Relaxed structures: F-43m InAs(110) on Fm-3m GeTe(110)

1 cell of InAs(110) on 1 of GeTe(110), with [1-10] along [1-10]; the film is strained by −2.4% and −2.4% in the plane and +2.0% along its normal. The learned potential PET-MAD placed the film on the substrate, for up to three pairs of terminations. DFT then relaxed up to 6 Å on each side of the interface, with the rest of the substrate held and the rest of the film rigid, and the same atoms of each slab alone.

The strained slab of F-43m InAs(110) alone (11 As and 11 In atoms), relaxed in r2SCAN+rVV10:
22
Lattice="4.2036 0 0 0 5.9447 0 0 0 35.84" pbc="T T F"
As 2.474 0.131 6.664
In 0.372 1.439 7.418
In 2.476 4.876 9.032
As 0.374 3.333 9.188
As 2.476 0.32 11.3
In 0.374 1.861 11.37
As 0.373 3.331 13.527
In 2.476 4.864 13.527
As 2.475 0.358 15.723
In 0.374 1.891 15.723
As 0.373 3.331 17.918
In 2.476 4.864 17.918
As 2.475 0.358 20.114
In 0.374 1.891 20.114
As 0.373 3.331 22.309
In 2.476 4.864 22.309
As 2.477 0.325 24.528
In 0.375 1.866 24.466
As 0.374 3.335 26.654
In 2.477 4.875 26.786
In 0.373 1.44 28.415
As 2.475 0.126 29.162
